Relaxed structures: P63/mmc Mg(0001) on Pm-3m LaMg(111)

13 cells of Mg(0001) on 4 of LaMg(111), with [2-750] along [10-1]; the film is strained by −1.0% and −1.0% in the plane and +0.6% along its normal. The learned potential PET-MAD placed the film on the substrate, for up to three pairs of terminations. DFT then relaxed up to 6 Å on each side of the interface, with the rest of the substrate held and the rest of the film rigid, and the same atoms of each slab alone.

The interface (La24Mg89), relaxed in r2SCAN+rVV10:
113
Lattice="11.2103 0 0 -5.6052 9.7084 0 0 0 38.4" pbc="T T F"
La 2.801 4.837 6.751
La 8.406 4.837 6.751
La -0.001 9.691 6.751
La 5.604 9.691 6.751
Mg -0.002 3.224 7.86
Mg 5.604 3.224 7.86
Mg -2.804 8.078 7.86
Mg 2.801 8.078 7.86
La 2.801 1.611 8.854
La 8.407 1.611 8.854
La -0.001 6.465 8.854
La 5.604 6.465 8.854
Mg 2.802 4.85 10.007
Mg 8.407 4.85 10.007
Mg 0 9.704 10.007
Mg 5.605 9.704 10.007
La -0.002 3.235 11.223
La 5.603 3.235 11.223
La -2.805 8.089 11.223
La 2.801 8.089 11.223
Mg 2.803 1.618 12.319
Mg 8.408 1.618 12.319
Mg 0 6.472 12.319
Mg 5.605 6.472 12.319
La 0 0 13.463
La 5.605 0 13.463
La -2.803 4.854 13.463
La 2.803 4.854 13.463
Mg 0.034 3.145 14.641
Mg 5.672 3.309 14.631
Mg 2.721 8.12 14.646
Mg -2.796 8.079 14.718
La 2.942 1.657 15.581
La -0.002 6.353 15.589
La 5.504 6.561 15.582
La 8.397 1.625 15.653
Mg 0.156 0.204 16.942
Mg 8.168 4.918 16.938
Mg 0.1 9.475 16.958
Mg 2.801 4.853 17.211
La 5.591 2.936 18.118
La -0.269 3.423 18.122
La -2.802 8.106 18.227
La 3.088 8.228 18.154
Mg 2.54 1.828 18.763
Mg 5.591 6.173 18.767
Mg 0.287 6.61 18.769
Mg 8.407 1.623 19.049
Mg 0.328 0.513 20.276
Mg 7.814 4.946 20.294
Mg 0.225 9.171 20.326
Mg 1.503 3.571 21.175
Mg 4.551 4.418 21.157
Mg 2.31 6.636 21.189
Mg 3.699 1.367 21.358
Mg -1.448 2.839 21.443
Mg -0.723 5.871 21.364
Mg 5.379 7.432 21.354
Mg 6.689 2.237 21.45
Mg -2.823 8.116 21.467
Mg 3.137 9.578 21.46
Mg 3.229 3.147 23.84
Mg 1.045 5.344 23.847
Mg 4.052 6.134 23.846
Mg 2.328 0.167 23.901
Mg 5.385 0.854 23.858
Mg 0.221 2.375 23.898
Mg 6.209 3.911 23.894
Mg -2.021 4.63 23.853
Mg 7.08 6.843 23.902
Mg -1.088 7.622 23.914
Mg 1.887 8.336 23.893
Mg 4.962 9.136 23.869
Mg 8.377 1.645 23.961
Mg 0.62 0.649 26.486
Mg 3.638 1.396 26.486
Mg 6.656 2.143 26.486
Mg -1.536 2.89 26.486
Mg 1.482 3.637 26.486
Mg 4.5 4.383 26.486
Mg 7.519 5.13 26.486
Mg -0.674 5.877 26.486
Mg 2.345 6.624 26.486
Mg 5.363 7.371 26.486
Mg -2.829 8.117 26.486
Mg 0.189 8.864 26.486
Mg 3.207 9.611 26.486
Mg 2.346 0.151 29.095
Mg 5.365 0.897 29.095
Mg 8.383 1.644 29.095
Mg 0.191 2.391 29.095
Mg 3.209 3.138 29.095
Mg 6.227 3.885 29.095
Mg -1.965 4.631 29.095
Mg 1.053 5.378 29.095
Mg 4.071 6.125 29.095
Mg 7.089 6.872 29.095
Mg -1.103 7.619 29.095
Mg 1.915 8.366 29.095
Mg 4.934 9.112 29.095
Mg 0.62 0.649 31.725
Mg 3.639 1.396 31.725
Mg 6.657 2.143 31.725
Mg -1.535 2.889 31.725
Mg 1.483 3.636 31.725
Mg 4.501 4.383 31.725
Mg 7.519 5.13 31.725
Mg -0.673 5.877 31.725
Mg 2.345 6.623 31.725
Mg 5.363 7.37 31.725
Mg -2.829 8.117 31.725
Mg 0.189 8.864 31.725
Mg 3.207 9.611 31.725

The strained slab of P63/mmc Mg(0001) alone (Mg65), relaxed in r2SCAN+rVV10:
65
Lattice="11.2103 0 0 -5.6052 9.7084 0 0 0 24" pbc="T T F"
Mg 0.613 0.657 6.765
Mg 3.633 1.405 6.764
Mg 6.651 2.151 6.769
Mg -1.541 2.897 6.769
Mg 1.477 3.645 6.765
Mg 4.494 4.391 6.766
Mg 7.514 5.137 6.77
Mg -0.679 5.885 6.764
Mg 2.339 6.632 6.765
Mg 5.356 7.38 6.763
Mg -2.835 8.126 6.766
Mg 0.183 8.873 6.769
Mg 3.201 9.62 6.77
Mg 2.344 0.162 9.396
Mg 5.361 0.907 9.395
Mg 8.379 1.655 9.399
Mg 0.187 2.402 9.395
Mg 3.205 3.149 9.396
Mg 6.223 3.896 9.395
Mg -1.97 4.643 9.395
Mg 1.049 5.389 9.396
Mg 4.068 6.136 9.395
Mg 7.085 6.883 9.395
Mg -1.107 7.629 9.396
Mg 1.912 8.376 9.395
Mg 4.931 9.124 9.395
Mg 0.618 0.659 11.998
Mg 3.636 1.405 11.998
Mg 6.654 2.152 11.998
Mg -1.538 2.899 11.998
Mg 1.48 3.646 11.998
Mg 4.499 4.393 11.998
Mg 7.517 5.139 11.998
Mg -0.675 5.886 11.998
Mg 2.343 6.633 11.998
Mg 5.361 7.38 11.998
Mg -2.831 8.127 11.998
Mg 0.187 8.873 11.998
Mg 3.205 9.62 11.998
Mg 2.345 0.16 14.607
Mg 5.363 0.907 14.607
Mg 8.381 1.654 14.607
Mg 0.189 2.4 14.607
Mg 3.207 3.147 14.607
Mg 6.225 3.894 14.607
Mg -1.967 4.641 14.607
Mg 1.051 5.388 14.607
Mg 4.069 6.134 14.607
Mg 7.088 6.881 14.607
Mg -1.105 7.628 14.607
Mg 1.914 8.375 14.607
Mg 4.932 9.122 14.607
Mg 0.619 0.658 17.236
Mg 3.637 1.405 17.236
Mg 6.655 2.152 17.236
Mg -1.537 2.899 17.236
Mg 1.481 3.645 17.236
Mg 4.499 4.392 17.236
Mg 7.517 5.139 17.236
Mg -0.675 5.886 17.236
Mg 2.343 6.633 17.236
Mg 5.361 7.379 17.236
Mg -2.831 8.126 17.236
Mg 0.187 8.873 17.236
Mg 3.206 9.62 17.236

The interface (La24Mg89), relaxed in r2SCAN+rVV10:
113
Lattice="11.2103 0 0 -5.6052 9.7084 0 0 0 38.4" pbc="T T F"
Mg 0.003 3.224 6.766
Mg 5.608 3.224 6.766
Mg -2.8 8.079 6.766
Mg 2.806 8.079 6.766
La 2.803 1.605 7.686
La 8.408 1.605 7.686
La 0.001 6.459 7.686
La 5.606 6.459 7.686
Mg 2.802 4.842 8.576
Mg 8.408 4.842 8.576
Mg 0 9.697 8.576
Mg 5.605 9.697 8.576
La -0.004 3.232 9.914
La 5.601 3.232 9.914
La -2.806 8.086 9.914
La 2.799 8.086 9.914
Mg 2.803 1.615 11.048
Mg 8.408 1.615 11.048
Mg 0 6.469 11.048
Mg 5.605 6.469 11.048
La 0 0 12.15
La 5.605 0 12.15
La -2.803 4.854 12.15
La 2.803 4.854 12.15
Mg 0 3.236 13.294
Mg 5.605 3.236 13.294
Mg -2.803 8.09 13.294
Mg 2.803 8.09 13.294
La 2.81 1.619 14.396
La 8.477 1.572 14.59
La 5.526 6.433 14.586
La 0.013 6.561 14.586
Mg -2.805 4.858 15.304
Mg 5.653 0.192 15.518
Mg 2.597 4.797 15.515
Mg -5.453 9.566 15.514
La -0.247 3.041 16.643
La 5.563 3.528 16.627
La -2.513 7.969 16.632
La 2.812 8.083 16.959
Mg 2.791 1.602 17.643
Mg 0.296 6.052 18.024
Mg 5.824 6.931 18.05
Mg 7.873 1.573 18.05
La -2.788 4.849 18.565
La -0.171 0.671 18.66
La 3.451 4.633 18.661
La -0.507 9.233 18.664
Mg 5.798 2.501 20.395
Mg 0.521 3.76 20.405
Mg -3.537 8.273 20.388
Mg 7.96 0.108 20.831
Mg 1.501 6.831 20.826
Mg 4.506 7.58 20.798
Mg 2.799 1.604 20.868
Mg 8.883 2.99 21.276
Mg 6.545 5.347 21.259
Mg -1.45 6.191 21.277
Mg -0.165 0.733 21.717
Mg 3.504 4.579 21.718
Mg -0.586 9.207 21.721
Mg 2.794 8.097 23.612
Mg 7.1 3.615 23.822
Mg -1.079 4.351 23.83
Mg -3.241 6.607 23.829
Mg 1.129 2.216 23.883
Mg 4.142 2.767 23.898
Mg -2.485 9.587 23.897
Mg 6.327 0.663 23.992
Mg 9.265 1.371 23.98
Mg 1.857 5.159 23.995
Mg 4.948 5.85 23.964
Mg -0.223 7.346 23.98
Mg 5.81 8.749 24.003
Mg 7.966 0.119 26.528
Mg -0.226 0.866 26.528
Mg 2.792 1.613 26.528
Mg 5.81 2.359 26.528
Mg 8.828 3.106 26.528
Mg 0.636 3.853 26.528
Mg 3.654 4.6 26.528
Mg 6.672 5.347 26.528
Mg -1.52 6.093 26.528
Mg 1.498 6.84 26.528
Mg 4.517 7.587 26.528
Mg -3.676 8.334 26.528
Mg -0.657 9.081 26.528
Mg 6.242 0.615 29.137
Mg 9.26 1.362 29.137
Mg 1.068 2.108 29.137
Mg 4.086 2.855 29.137
Mg 7.104 3.602 29.137
Mg -1.088 4.349 29.137
Mg 1.93 5.096 29.137
Mg 4.948 5.842 29.137
Mg -3.244 6.589 29.137
Mg -0.226 7.336 29.137
Mg 2.792 8.083 29.137
Mg 5.81 8.83 29.137
Mg -2.382 9.576 29.137
Mg 7.966 0.118 31.766
Mg -0.226 0.865 31.766
Mg 2.792 1.612 31.766
Mg 5.81 2.359 31.766
Mg 8.828 3.106 31.766
Mg 0.636 3.852 31.766
Mg 3.654 4.599 31.766
Mg 6.672 5.346 31.766
Mg -1.52 6.093 31.766
Mg 1.498 6.84 31.766
Mg 4.517 7.586 31.766
Mg -3.676 8.333 31.766
Mg -0.657 9.08 31.766
